Relaxed point defects in AlGa4N5 (I-4m2)

Each is one defect in a periodic cell, named by the atoms that it adds and removes. Nearby atoms may have rearranged, and its site needn't be the most stable one. Unless it was free, the lattice is the bulk crystal's, which may come from another functional.

Ga in place of one N atom (Al9Ga37N44, charge +2, atomic moments summing to 1.5 μB), relaxed in r2SCAN:
90
Lattice="9.4919 0 0 0 9.4919 0 4.7459 4.7459 11.1667" pbc="T T T"
Al 3.175 0.011 0
Al 6.319 0.009 0
Al 9.488 0.018 0.024
Al 9.494 3.145 0.023
Al 3.173 3.154 0
Al 6.316 3.152 -0.001
N 3.177 1.584 1.046
N 6.319 1.579 1.045
N 3.18 4.75 1.016
N 9.49 4.748 1.033
N 6.295 4.757 1.002
N 3.199 7.9 1.004
N 6.317 7.907 1.018
N 9.498 7.907 1.034
N 9.493 1.582 1.075
Ga 1.61 4.776 2.126
Ga 7.865 4.798 2.103
Ga 1.63 7.86 2.105
Ga 7.889 7.882 2.129
Ga 1.598 1.579 2.165
Ga 4.749 1.583 2.19
Ga 7.897 1.587 2.165
Ga 4.743 4.748 2.18
Ga 4.754 7.909 2.18
N 7.829 3.216 3.233
N 1.67 9.444 3.235
N 1.605 3.186 3.28
N 4.734 3.165 3.324
N 1.591 6.325 3.304
N 4.748 6.329 3.313
N 7.907 6.333 3.304
N 4.767 9.492 3.322
N 7.901 9.475 3.287
Ga 9.438 3.467 4.18
Ga 9.56 9.191 4.189
Ga 6.309 3.189 4.446
Ga 3.173 6.323 4.442
Ga 6.323 6.328 4.443
Ga 9.494 6.326 4.414
Ga 3.193 9.465 4.445
Ga 3.164 3.182 4.451
Ga 6.335 9.47 4.451
N 3.165 4.745 5.583
N 6.324 4.75 5.582
N 9.489 4.772 5.585
N 3.171 7.903 5.582
N 6.33 7.907 5.582
N 9.499 7.88 5.585
N 3.179 11.067 5.581
N 6.317 11.076 5.58
Ga 9.48 11.083 5.568
Ga 11.092 4.743 6.711
Ga 4.745 4.753 6.719
Ga 7.887 4.769 6.716
Ga 4.75 7.899 6.719
Ga 7.895 7.907 6.711
Ga 11.099 7.877 6.717
Ga 4.749 11.072 6.75
Ga 11.367 11.009 6.986
Ga 7.614 11.126 6.997
N 7.908 6.34 7.843
N 11.074 6.307 7.845
N 4.745 6.326 7.851
N 11.119 9.403 7.926
N 4.749 9.483 7.858
N 7.89 9.468 7.883
N 4.741 12.661 7.857
N 7.861 12.738 7.929
N 11.088 12.668 7.876
Ga 6.326 6.331 8.984
Ga 9.491 6.326 8.975
Ga 12.657 6.32 8.984
Ga 6.297 9.462 9.037
Ga 9.495 9.474 9.002
Ga 9.487 12.673 9.002
Ga 12.684 12.679 9.035
Ga 12.705 9.443 9.058
Ga 6.276 12.702 9.059
N 9.495 4.757 10.121
N 12.659 4.757 10.145
N 6.324 7.894 10.148
N 9.489 7.898 10.12
N 6.325 11.076 10.127
N 9.491 11.074 10.088
N 12.658 11.069 10.127
N 6.317 4.778 10.161
N 12.665 7.875 10.159
Al 7.928 11.071 11.14
Al 11.055 11.078 11.139
Al 4.746 11.073 11.165

Ga in place of one N atom (Al9Ga37N44, charge +4), loosely relaxed in r2SCAN:
90
Lattice="9.4919 0 0 0 9.4919 0 4.7459 4.7459 11.1667" pbc="T T T"
N 3.166 1.584 1.034
N 6.305 1.584 1.022
N 9.498 1.583 1.031
N 6.328 4.74 1.046
N 9.489 4.74 1.05
N 3.178 4.754 1.01
N 3.178 7.906 1.011
N 6.329 7.917 1.046
N 9.489 7.916 1.05
Ga 7.894 1.581 2.028
Ga 1.593 1.584 2.141
Ga 1.619 4.789 2.117
Ga 7.9 4.791 2.137
Ga 1.618 7.873 2.118
Ga 7.901 7.866 2.138
Ga 4.732 1.586 2.165
Ga 4.733 4.768 2.159
Ga 4.734 7.893 2.16
N 1.635 3.178 3.267
N 4.725 3.172 3.293
N 1.582 6.331 3.313
N 4.745 6.331 3.315
N 7.905 6.329 3.332
N 1.638 9.483 3.268
N 4.727 9.491 3.292
N 7.909 3.105 3.37
N 7.91 9.553 3.371
Ga 9.633 3.506 4.29
Ga 9.635 9.154 4.291
Ga 3.178 3.192 4.444
Ga 6.205 3.289 4.441
Ga 3.17 6.328 4.444
Ga 6.308 6.329 4.45
Ga 9.496 6.329 4.432
Ga 6.205 9.37 4.441
Ga 3.18 9.467 4.445
Ga 8.238 11.076 4.703
N 6.385 11.076 5.538
N 3.161 4.748 5.579
N 6.318 4.767 5.602
N 9.494 4.783 5.618
N 3.163 7.909 5.578
N 6.32 7.891 5.602
N 9.496 7.874 5.619
N 3.167 11.075 5.554
Ga 4.727 4.765 6.734
Ga 7.888 4.766 6.732
Ga 11.103 4.77 6.735
Ga 4.729 7.889 6.735
Ga 7.889 7.89 6.733
Ga 11.106 7.882 6.736
Ga 4.719 11.074 6.755
Ga 11.282 11.071 6.867
Ga 7.681 11.076 7.077
N 7.907 6.327 7.85
N 4.75 9.491 7.837
N 11.061 9.478 7.836
N 4.749 12.655 7.837
N 11.06 12.664 7.836
N 4.74 6.326 7.858
N 11.077 6.326 7.858
N 7.9 9.443 7.897
N 7.899 12.706 7.899
Ga 6.322 6.326 8.986
Ga 9.491 6.327 8.981
Ga 12.656 6.326 8.992
Ga 6.284 9.459 9.04
Ga 9.506 9.48 9.014
Ga 12.669 9.482 9.004
Ga 6.283 12.686 9.041
Ga 9.506 12.671 9.016
Ga 12.668 12.661 9.005
N 12.652 4.744 10.125
N 6.323 4.76 10.138
N 9.494 4.753 10.12
N 6.324 7.895 10.137
N 9.492 7.906 10.117
N 12.652 7.909 10.124
N 6.321 11.073 10.123
N 9.502 11.075 10.11
N 12.654 11.072 10.119
Al 11.064 4.743 11.149
Al 11.063 7.916 11.146
Al 7.921 11.076 11.14
Al 4.744 4.745 11.155
Al 7.916 4.754 11.156
Al 4.745 7.911 11.154
Al 7.916 7.906 11.156
Al 11.074 11.075 11.158
Al 14.231 11.074 11.162

Ga in place of one N atom (Al9Ga37N44, charge -2), loosely relaxed in r2SCAN:
90
Lattice="9.4919 0 0 0 9.4919 0 4.7459 4.7459 11.1667" pbc="T T T"
Al 3.165 6.325 0.013
Al 6.325 6.325 0.012
Al 3.194 3.198 0.058
Al 6.298 3.198 0.057
Al 3.193 9.452 0.056
Al 6.297 9.453 0.056
N 3.179 1.579 1.046
N 6.315 1.579 1.046
N 9.493 1.582 0.977
N 9.492 4.755 1.036
N 9.492 7.899 1.037
N 3.188 4.771 1.092
N 6.305 4.771 1.09
N 3.188 7.88 1.091
N 6.305 7.88 1.09
Ga 1.556 1.579 2.125
Ga 7.938 1.581 2.124
Ga 4.748 1.581 2.184
Ga 1.572 4.754 2.18
Ga 4.746 4.771 2.239
Ga 7.92 4.755 2.179
Ga 1.571 7.897 2.18
Ga 4.746 7.878 2.237
Ga 7.92 7.898 2.18
N 1.555 3.14 3.264
N 7.941 3.142 3.263
N 4.746 3.15 3.308
N 1.572 6.326 3.32
N 7.92 6.326 3.32
N 1.555 9.511 3.265
N 4.747 9.501 3.306
N 7.942 9.512 3.263
N 4.747 6.325 3.38
Ga 3.127 3.131 4.39
Ga 6.367 3.133 4.387
Ga 9.493 3.164 4.439
Ga 3.128 9.518 4.389
Ga 6.367 9.521 4.385
Ga 9.493 9.484 4.439
Ga 3.152 6.324 4.486
Ga 6.34 6.325 4.486
Ga 9.491 6.325 4.466
N 3.089 4.672 5.488
N 6.394 4.673 5.488
N 3.09 7.978 5.486
N 6.402 7.981 5.483
N 3.15 11.071 5.549
N 6.342 11.072 5.547
N 9.488 4.732 5.578
N 9.492 7.917 5.579
N 9.492 11.07 5.572
Ga 4.739 4.581 6.583
Ga 4.748 8.076 6.575
Ga 7.891 4.755 6.725
Ga 11.084 4.753 6.725
Ga 7.895 7.898 6.725
Ga 11.088 7.898 6.726
Ga 4.747 11.071 6.677
Ga 7.905 11.072 6.71
Ga 11.078 11.071 6.712
N 7.911 9.493 7.847
N 11.071 9.492 7.848
N 4.748 9.587 7.847
N 4.745 12.558 7.846
N 11.07 12.649 7.847
N 7.91 12.65 7.846
Ga 4.753 6.333 7.858
N 8.006 6.326 7.854
N 10.982 6.324 7.854
Ga 9.493 6.327 9.022
Ga 6.32 9.481 8.979
Ga 9.49 9.486 8.982
Ga 12.665 9.477 8.977
Ga 6.319 12.663 8.977
Ga 9.49 12.655 8.982
Ga 12.663 12.66 8.976
Ga 6.5 6.325 9.137
Ga 12.488 6.32 9.132
N 6.338 11.073 10.138
N 9.49 11.071 10.132
N 12.644 11.07 10.136
N 6.397 4.661 10.23
N 9.491 4.726 10.158
N 12.586 4.661 10.228
N 9.492 7.926 10.16
N 6.398 7.99 10.231
N 12.588 7.986 10.229
Al 4.745 4.735 11.132
Al 4.746 7.917 11.132
Al 4.745 11.073 11.154

Ga in place of one N atom (Al9Ga37N44, charge +3, atomic moments summing to 0.7 μB), loosely relaxed in r2SCAN:
90
Lattice="9.4919 0 0 0 9.4919 0 4.7459 4.7459 11.1667" pbc="T T T"
N 3.18 1.585 1.025
N 6.321 1.584 1.036
N 9.49 1.581 1.046
N 3.188 4.757 0.999
N 3.187 7.897 0.993
N 6.329 7.914 1.047
N 9.477 7.911 1.049
N 6.331 4.737 1.051
N 9.48 4.738 1.051
Ga 1.604 1.576 2.135
Ga 7.9 1.574 2.087
Ga 1.625 4.794 2.099
Ga 1.622 7.858 2.096
Ga 4.741 1.584 2.17
Ga 4.738 4.761 2.166
Ga 7.898 4.782 2.156
Ga 4.735 7.895 2.161
Ga 7.895 7.879 2.163
N 1.676 3.192 3.23
N 1.69 9.449 3.212
N 4.744 3.172 3.296
N 1.581 6.325 3.305
N 4.744 6.329 3.314
N 7.9 6.324 3.337
N 4.741 9.486 3.29
N 7.923 3.105 3.403
N 7.904 9.535 3.38
Ga 9.676 3.516 4.255
Ga 9.688 9.22 4.275
Ga 3.192 3.184 4.44
Ga 3.167 6.326 4.441
Ga 9.493 6.347 4.432
Ga 3.192 9.468 4.434
Ga 6.225 3.241 4.471
Ga 6.305 6.325 4.459
Ga 6.228 9.404 4.456
Ga 8.406 11.09 4.808
N 3.137 11.072 5.55
N 6.297 11.065 5.55
N 3.161 4.745 5.576
N 6.317 4.759 5.605
N 9.497 4.78 5.605
N 3.163 7.908 5.574
N 6.316 7.892 5.601
N 9.499 7.898 5.596
Ga 4.728 4.756 6.735
Ga 7.888 4.752 6.737
Ga 11.099 4.765 6.729
Ga 4.729 7.892 6.732
Ga 7.892 7.912 6.728
Ga 11.097 7.889 6.723
Ga 4.705 11.069 6.749
Ga 11.218 11.07 6.829
Ga 7.738 11.1 7.034
N 7.91 6.334 7.842
N 11.077 6.327 7.847
N 4.725 9.486 7.842
N 11.045 9.479 7.832
N 4.724 12.653 7.844
N 11.041 12.662 7.833
N 4.739 6.324 7.856
N 7.869 9.45 7.914
N 7.861 12.725 7.944
Ga 6.323 6.327 8.984
Ga 9.491 6.328 8.976
Ga 12.653 6.324 8.987
Ga 6.269 9.464 9.033
Ga 9.484 9.479 9.004
Ga 12.651 9.481 8.998
Ga 6.261 12.684 9.047
Ga 9.486 12.674 9.014
Ga 12.649 12.657 9
N 12.646 4.744 10.124
N 6.311 4.766 10.149
N 9.498 4.759 10.124
N 6.316 7.894 10.142
N 9.497 7.904 10.117
N 12.648 7.905 10.124
N 6.302 11.07 10.133
N 9.502 11.073 10.106
N 12.639 11.069 10.116
Al 7.916 7.905 11.15
Al 7.918 11.073 11.125
Al 11.066 4.745 11.159
Al 14.226 4.747 11.164
Al 7.914 4.753 11.152
Al 11.066 7.91 11.154
Al 14.229 7.904 11.16
Al 11.068 11.073 11.162
Al 14.212 11.071 11.163

Ga in place of one N atom (Al9Ga37N44, charge +1, atomic moments summing to 2.2 μB), loosely relaxed in r2SCAN:
90
Lattice="9.4919 0 0 0 9.4919 0 4.7459 4.7459 11.1667" pbc="T T T"
Al 9.491 0.018 0.027
Al 9.491 3.146 0.026
Al 3.174 3.154 -0.001
Al 6.319 3.155 0
N 3.173 1.582 1.044
N 6.32 1.582 1.045
N 9.495 4.75 1.033
N 3.19 4.755 1.008
N 6.308 4.756 1.008
N 3.189 7.903 1.008
N 6.309 7.902 1.008
N 9.495 7.906 1.033
N 9.492 1.582 1.075
Ga 1.619 4.782 2.122
Ga 7.881 4.782 2.122
Ga 1.618 7.879 2.122
Ga 7.881 7.878 2.123
Ga 1.594 1.583 2.175
Ga 4.747 1.582 2.189
Ga 7.899 1.583 2.177
Ga 4.75 4.749 2.177
Ga 4.749 7.909 2.177
N 1.633 3.207 3.255
N 4.749 3.169 3.315
N 7.864 3.207 3.255
N 1.593 6.33 3.3
N 4.749 6.33 3.312
N 7.906 6.33 3.302
N 1.631 9.453 3.256
N 4.747 9.489 3.315
N 7.864 9.452 3.257
Ga 9.494 3.437 4.231
Ga 9.495 9.217 4.234
Ga 3.174 3.177 4.447
Ga 6.323 3.175 4.448
Ga 3.171 6.326 4.444
Ga 6.326 6.325 4.444
Ga 9.497 6.327 4.417
Ga 3.172 9.476 4.446
Ga 6.321 9.475 4.446
N 3.168 4.746 5.582
N 6.328 4.745 5.582
N 9.495 4.797 5.591
N 3.167 7.907 5.582
N 6.327 7.906 5.582
N 9.493 7.856 5.592
N 3.217 11.072 5.572
N 6.275 11.07 5.573
Ga 9.493 11.073 5.582
Ga 4.748 4.749 6.719
Ga 7.898 4.751 6.716
Ga 11.091 4.753 6.717
Ga 4.747 7.903 6.72
Ga 7.897 7.899 6.717
Ga 11.09 7.901 6.717
Ga 4.746 11.07 6.747
Ga 7.637 11.07 6.932
Ga 11.348 11.069 6.931
N 7.906 6.325 7.85
N 11.078 6.327 7.85
N 4.745 6.325 7.852
N 7.868 9.44 7.909
N 11.113 9.441 7.909
N 4.745 9.481 7.864
N 4.745 12.66 7.862
N 7.867 12.7 7.907
N 11.115 12.701 7.907
Ga 6.326 6.325 8.987
Ga 9.492 6.327 8.976
Ga 12.657 6.325 8.987
Ga 6.293 9.455 9.042
Ga 9.491 9.48 8.99
Ga 12.688 9.456 9.042
Ga 6.292 12.686 9.041
Ga 9.491 12.666 8.986
Ga 12.689 12.686 9.041
N 9.492 4.753 10.119
N 9.492 7.901 10.12
N 6.324 11.071 10.131
N 9.491 11.075 10.089
N 12.661 11.072 10.131
N 6.319 4.765 10.156
N 12.664 4.765 10.155
N 6.32 7.885 10.157
N 12.664 7.885 10.156
Al 7.928 11.075 11.138
Al 11.056 11.075 11.136
Al 7.919 4.755 11.164
Al 11.064 4.755 11.165
Al 4.747 11.073 11.165

Ga in place of one N atom (Al9Ga37N44, charge -1, atomic moments summing to 0.8 μB), loosely relaxed in r2SCAN:
90
Lattice="9.4919 0 0 0 9.4919 0 4.7459 4.7459 11.1667" pbc="T T T"
Al 6.305 3.19 0.049
Al 3.165 6.33 0.012
Al 6.325 6.321 0.012
Al 3.186 9.462 0.047
Al 3.204 3.208 0.07
Al 6.288 9.446 0.067
N 3.177 1.583 1.047
N 6.317 1.577 1.047
N 9.493 1.581 0.985
N 9.49 4.756 1.04
N 9.495 7.897 1.04
N 3.189 4.78 1.096
N 6.312 4.762 1.083
N 3.179 7.891 1.082
N 6.303 7.874 1.093
Ga 1.559 1.574 2.134
Ga 7.936 1.586 2.134
Ga 4.748 1.581 2.185
Ga 1.572 4.754 2.182
Ga 4.752 4.771 2.236
Ga 7.92 4.755 2.182
Ga 1.572 7.898 2.183
Ga 4.74 7.881 2.232
Ga 7.92 7.898 2.181
N 1.546 3.139 3.265
N 7.931 3.149 3.277
N 4.744 3.152 3.312
N 1.571 6.328 3.32
N 7.922 6.325 3.319
N 1.563 9.504 3.277
N 4.748 9.5 3.31
N 7.948 9.513 3.263
N 4.748 6.327 3.378
Ga 3.118 3.117 4.378
Ga 6.358 3.137 4.398
Ga 9.488 3.163 4.441
Ga 3.135 9.51 4.399
Ga 6.374 9.533 4.375
Ga 9.496 9.486 4.44
Ga 3.146 6.323 4.469
Ga 6.347 6.326 4.47
Ga 9.492 6.325 4.462
N 3.056 4.669 5.469
N 6.365 4.69 5.51
N 3.124 7.959 5.513
N 6.435 7.982 5.469
N 9.473 4.736 5.581
N 9.508 7.914 5.581
N 3.15 11.067 5.556
N 6.34 11.072 5.555
N 9.492 11.07 5.574
Ga 4.676 4.57 6.522
Ga 4.815 8.081 6.521
Ga 7.886 4.75 6.724
Ga 11.064 4.746 6.721
Ga 7.919 7.906 6.722
Ga 11.094 7.902 6.726
Ga 4.745 11.069 6.679
Ga 7.909 11.073 6.711
Ga 11.074 11.07 6.713
N 4.749 9.548 7.837
N 7.912 9.493 7.847
N 11.073 9.49 7.848
N 4.743 12.59 7.835
N 11.07 12.65 7.848
N 7.909 12.652 7.845
Ga 4.748 6.326 7.857
N 7.978 6.328 7.859
N 11.005 6.323 7.858
Ga 9.492 6.327 9.021
Ga 6.328 9.495 8.98
Ga 9.492 9.489 8.983
Ga 12.66 9.474 8.976
Ga 12.656 12.647 8.98
Ga 6.324 12.667 8.974
Ga 9.489 12.654 8.983
Ga 12.472 6.263 9.175
Ga 6.514 6.387 9.177
N 6.335 11.083 10.13
N 9.491 11.072 10.13
N 12.649 11.06 10.131
N 12.585 4.639 10.242
N 6.38 4.693 10.2
N 9.489 4.729 10.153
N 9.494 7.924 10.155
N 6.4 8.013 10.243
N 12.604 7.958 10.203
Al 4.748 7.922 11.149
Al 4.744 14.222 11.149
Al 4.746 11.072 11.158

Al in place of one N atom (Al10Ga36N44, charge +2), loosely relaxed in r2SCAN:
90
Lattice="9.4919 0 0 0 9.4919 0 4.7459 4.7459 11.1667" pbc="T T T"
Al 0.007 6.326 0.002
N 3.153 1.585 1.029
N 6.272 1.585 0.999
N 9.524 1.583 1.015
N 6.318 4.743 1.045
N 3.16 4.755 1.015
N 3.16 7.902 1.013
N 6.315 7.91 1.041
N 9.489 4.738 1.058
N 9.488 7.914 1.057
Ga 7.887 1.58 1.934
Ga 1.598 1.583 2.165
Ga 4.712 1.586 2.169
Ga 1.603 4.775 2.154
Ga 4.717 4.767 2.157
Ga 7.893 4.771 2.155
Ga 1.603 7.877 2.152
Ga 4.716 7.89 2.155
Ga 7.889 7.883 2.152
N 7.822 3.112 3.318
N 1.627 3.178 3.275
N 4.673 3.176 3.294
N 1.589 6.327 3.321
N 4.745 6.329 3.317
N 7.909 6.327 3.331
N 1.63 9.475 3.266
N 4.668 9.485 3.289
N 7.806 9.538 3.299
Ga 9.612 3.263 4.368
Ga 9.505 6.33 4.441
Ga 6.132 9.335 4.447
Ga 9.612 9.399 4.357
Al 7.911 11.064 4.424
Ga 3.138 3.165 4.488
Ga 6.137 3.316 4.454
Ga 3.168 6.329 4.457
Ga 6.317 6.326 4.45
Ga 3.135 9.494 4.485
N 6.401 11.073 5.48
N 9.504 4.725 5.585
N 3.167 4.753 5.59
N 6.318 4.78 5.613
N 3.168 7.907 5.588
N 6.318 7.876 5.61
N 9.507 7.934 5.579
N 3.089 11.076 5.624
Ga 7.913 4.738 6.737
Ga 4.728 4.762 6.75
Ga 11.1 4.75 6.749
Ga 4.73 7.892 6.749
Ga 7.916 7.92 6.73
Ga 11.1 7.907 6.746
Ga 4.751 11.075 6.734
Ga 10.983 11.08 6.899
Ga 8.417 11.083 7.005
N 7.917 6.331 7.833
N 4.774 9.495 7.832
N 4.773 12.652 7.835
N 4.735 6.327 7.87
N 11.072 6.329 7.855
N 11.128 9.431 7.917
N 7.937 9.453 7.894
N 7.932 12.702 7.906
N 11.129 12.722 7.926
Ga 6.333 6.327 8.979
Ga 9.489 6.328 8.983
Ga 12.649 6.327 9.002
Ga 6.343 9.497 8.977
Ga 9.533 9.456 9.026
Ga 12.703 9.485 9.005
Ga 6.339 12.652 8.984
Ga 9.532 12.697 9.031
Ga 12.703 12.661 9.01
N 6.33 4.746 10.118
N 9.487 4.769 10.144
N 6.333 7.913 10.114
N 9.487 7.892 10.139
N 12.666 7.904 10.148
N 6.325 11.073 10.123
N 9.506 11.076 10.122
N 12.674 11.072 10.137
N 12.666 4.753 10.152
Al 4.767 7.922 11.145
Al 11.062 7.924 11.143
Al 7.916 11.075 11.136
Al 4.766 14.226 11.149
Al 11.062 14.227 11.146
Al 7.904 4.75 11.157
Al 7.905 7.91 11.155
Al 11.082 11.073 11.156

Al in place of one N atom (Al10Ga36N44, charge +4), loosely relaxed in r2SCAN:
90
Lattice="9.4919 0 0 0 9.4919 0 4.7459 4.7459 11.1667" pbc="T T T"
Al 3.165 3.148 0
Al 9.492 3.148 0.008
Al 3.151 6.302 0.011
Al 6.341 6.304 0.009
Al 3.151 9.489 0.014
Al 6.343 9.489 0.013
N 3.165 1.569 1.035
N 6.326 1.569 1.033
N 9.492 1.558 1.035
N 3.167 4.729 1.033
N 6.325 4.73 1.029
N 9.492 4.739 1.033
N 3.16 7.894 1.026
N 6.335 7.894 1.027
N 9.495 7.894 1.032
Ga 7.899 1.549 2.138
Ga 1.591 1.55 2.14
Ga 1.596 4.757 2.137
Ga 7.895 4.757 2.134
Ga 4.746 1.568 2.166
Ga 4.747 4.731 2.166
Ga 1.586 7.871 2.153
Ga 4.746 7.891 2.151
Ga 7.911 7.871 2.152
N 1.618 3.144 3.277
N 4.749 3.148 3.301
N 7.877 3.143 3.274
N 1.582 6.3 3.324
N 4.747 6.319 3.285
N 7.915 6.3 3.323
N 1.593 9.48 3.311
N 4.747 9.469 3.284
N 7.904 9.48 3.312
Ga 9.493 3.241 4.168
Ga 9.495 9.279 4.301
Ga 3.187 3.156 4.417
Ga 6.31 3.156 4.417
Ga 3.19 6.333 4.408
Ga 6.304 6.332 4.406
Ga 9.494 6.318 4.408
Ga 3.193 9.442 4.408
Ga 6.301 9.44 4.406
N 3.201 4.738 5.538
N 6.293 4.739 5.538
N 3.196 11.047 5.533
N 6.299 11.046 5.53
N 9.493 4.654 5.638
N 3.167 7.892 5.568
N 6.326 7.891 5.568
N 9.493 7.877 5.597
Al 9.489 3.102 6.672
Ga 4.747 4.747 6.707
Ga 7.735 4.9 6.708
Ga 11.25 4.899 6.708
Ga 4.746 7.888 6.703
Ga 7.885 7.888 6.701
Ga 11.101 7.888 6.703
Ga 7.694 10.902 6.75
Ga 4.751 11.042 6.717
Ga 11.301 10.906 6.761
N 4.748 6.313 7.837
N 4.747 9.471 7.834
N 4.748 12.638 7.813
N 10.998 12.646 7.772
N 7.987 12.651 7.774
N 7.9 6.348 7.868
N 11.083 6.347 7.869
N 7.905 9.437 7.864
N 11.079 9.437 7.867
Ga 6.303 6.332 9.004
Ga 9.491 6.328 8.992
Ga 12.683 6.331 9.003
Ga 6.298 9.458 9.011
Ga 9.49 9.46 9
Ga 12.69 9.456 9.012
Ga 6.297 12.646 8.999
Ga 12.695 12.646 9.001
Ga 9.491 12.644 9.201
N 6.337 4.728 10.102
N 12.649 4.728 10.101
N 9.493 4.761 10.147
N 6.324 7.896 10.135
N 9.491 7.894 10.12
N 12.661 7.894 10.134
N 9.491 11.03 10.143
N 6.337 11.066 10.098
N 12.65 11.065 10.097
Al 11.072 7.894 11.164
Al 4.748 11.064 11.154
Al 4.747 14.219 11.157

Al in place of one N atom (Al10Ga36N44, charge -2), loosely relaxed in r2SCAN:
90
Lattice="9.4919 0 0 0 9.4919 0 4.7459 4.7459 11.1667" pbc="T T T"
Al 9.495 3.17 0.014
Al 9.489 6.329 0.027
Al 9.495 9.488 0.015
N 6.224 1.582 0.933
N 3.114 1.584 1.018
N 9.479 1.585 1.03
N 3.15 4.767 0.99
N 6.32 4.755 1.023
N 3.151 7.895 0.993
N 6.321 7.906 1.024
N 9.479 4.745 1.062
N 9.479 7.914 1.063
Ga 7.81 1.583 1.968
Ga 4.685 1.585 2.148
Ga 4.715 4.775 2.13
Ga 4.716 7.89 2.133
Ga 1.545 1.588 2.232
Ga 7.897 4.713 2.212
Ga 1.592 4.756 2.179
Ga 1.591 7.913 2.182
Ga 7.898 7.949 2.211
N 7.687 3.076 3.227
N 4.635 3.199 3.233
N 4.642 9.465 3.238
N 7.717 9.588 3.241
N 1.627 3.21 3.275
N 1.597 6.333 3.305
N 4.746 6.332 3.303
N 7.914 6.331 3.319
N 1.619 9.462 3.279
Ga 6.125 3.278 4.385
Ga 6.331 6.33 4.445
Ga 6.141 9.386 4.389
Ga 3.14 3.148 4.472
Ga 3.163 6.329 4.453
Ga 9.515 6.325 4.458
Ga 3.137 9.51 4.473
Al 7.994 11.097 4.485
Ga 9.832 3.037 4.804
Ga 9.803 9.613 4.802
N 6.267 11.079 5.359
N 3.184 4.756 5.592
N 6.318 4.761 5.583
N 9.538 4.823 5.628
N 9.53 7.83 5.626
N 3.182 7.901 5.592
N 6.317 7.896 5.584
N 3.268 11.075 5.6
Ga 10.978 11.074 6.638
Ga 4.749 4.748 6.736
Ga 7.941 4.704 6.706
Ga 4.748 7.906 6.735
Ga 7.938 7.931 6.711
Ga 4.835 11.076 6.69
Ga 11.102 4.752 6.763
Ga 11.098 7.901 6.759
Ga 8.387 11.054 6.843
N 7.89 6.317 7.84
N 4.79 9.497 7.843
N 4.789 12.65 7.845
N 4.741 6.327 7.866
N 11.099 6.327 7.902
N 7.91 9.435 7.93
N 11.146 9.454 7.908
N 7.91 12.688 7.922
N 11.146 12.686 7.91
Ga 6.331 6.325 8.985
Ga 9.476 6.326 8.971
Ga 12.666 6.331 9.019
Ga 6.343 9.486 8.997
Ga 9.533 9.482 8.977
Ga 12.7 9.499 8.986
Ga 12.701 12.648 8.988
Ga 6.344 12.656 8.996
Ga 9.53 12.663 8.972
N 9.469 4.748 10.12
N 6.306 4.751 10.139
N 6.306 7.902 10.138
N 9.471 7.906 10.122
N 6.307 11.072 10.137
N 9.507 11.076 10.12
N 12.682 11.074 10.141
N 12.668 4.744 10.152
N 12.668 7.916 10.153
Al 11.046 7.932 11.128
Al 7.911 11.077 11.122
Al 11.047 14.218 11.126
Al 7.89 4.749 11.156
Al 7.891 7.911 11.155
Al 11.086 11.076 11.15

Al in place of one N atom (Al10Ga36N44, charge +3, atomic moments summing to 0.6 μB), loosely relaxed in r2SCAN:
90
Lattice="9.4919 0 0 0 9.4919 0 4.7459 4.7459 11.1667" pbc="T T T"
Al 9.49 3.145 0.012
Al 3.15 6.3 0.01
Al 6.341 6.301 0.01
Al 3.15 9.491 0.014
Al 6.343 9.49 0.013
N 3.181 1.572 1.024
N 6.322 1.572 1.024
N 9.494 1.558 1.035
N 3.168 4.731 1.033
N 6.332 4.73 1.033
N 9.492 4.738 1.029
N 3.165 7.892 1.019
N 6.333 7.893 1.022
N 9.493 7.89 1.025
Ga 1.61 1.546 2.131
Ga 7.89 1.546 2.135
Ga 1.588 4.744 2.15
Ga 4.752 1.572 2.169
Ga 4.75 4.729 2.168
Ga 7.91 4.741 2.156
Ga 1.584 7.866 2.152
Ga 4.748 7.897 2.153
Ga 7.915 7.869 2.158
N 1.639 3.145 3.251
N 4.757 3.148 3.311
N 7.879 3.139 3.265
N 1.581 6.297 3.322
N 4.747 6.321 3.283
N 7.913 6.297 3.323
N 1.626 9.459 3.268
N 4.757 9.475 3.291
N 7.888 9.464 3.281
Ga 9.512 2.962 4.186
Ga 9.508 9.452 4.299
Ga 3.18 3.153 4.415
Ga 6.33 3.151 4.422
Ga 3.187 6.332 4.405
Ga 6.306 6.333 4.405
Ga 9.491 6.313 4.41
Ga 3.189 9.444 4.402
Ga 6.32 9.448 4.411
N 3.197 4.74 5.539
N 6.291 4.741 5.54
N 3.177 11.045 5.546
N 9.489 4.617 5.634
N 3.167 7.893 5.565
N 6.324 7.892 5.567
N 9.492 7.927 5.56
N 6.328 11.046 5.557
Al 9.467 3.096 6.71
Ga 4.743 4.745 6.704
Ga 7.744 4.907 6.701
Ga 11.227 4.893 6.693
Ga 4.745 7.888 6.698
Ga 7.897 7.903 6.685
Ga 11.084 7.897 6.682
Ga 4.752 11.042 6.714
Ga 7.748 10.913 6.787
Ga 11.255 10.913 6.771
N 4.746 6.313 7.835
N 4.744 9.469 7.834
N 4.742 12.639 7.816
N 7.956 12.705 7.825
N 11.002 12.671 7.794
N 7.902 6.363 7.859
N 11.077 6.353 7.854
N 7.89 9.422 7.885
N 11.08 9.429 7.871
Ga 6.306 6.335 8.999
Ga 9.49 6.334 8.986
Ga 12.674 6.332 8.992
Ga 6.291 9.453 9.013
Ga 9.488 9.461 8.995
Ga 12.686 9.455 9.007
Ga 6.292 12.655 9.003
Ga 12.685 12.65 8.997
Ga 9.483 12.655 9.212
N 6.331 4.737 10.109
N 12.649 4.733 10.101
N 6.321 7.893 10.14
N 9.494 7.898 10.12
N 12.661 7.892 10.131
N 9.491 11.032 10.142
N 6.332 11.065 10.099
N 12.647 11.065 10.094
N 9.493 4.773 10.152
Al 7.913 7.898 11.165
Al 11.073 7.898 11.164
Al 4.743 11.061 11.154
Al 4.744 14.221 11.161
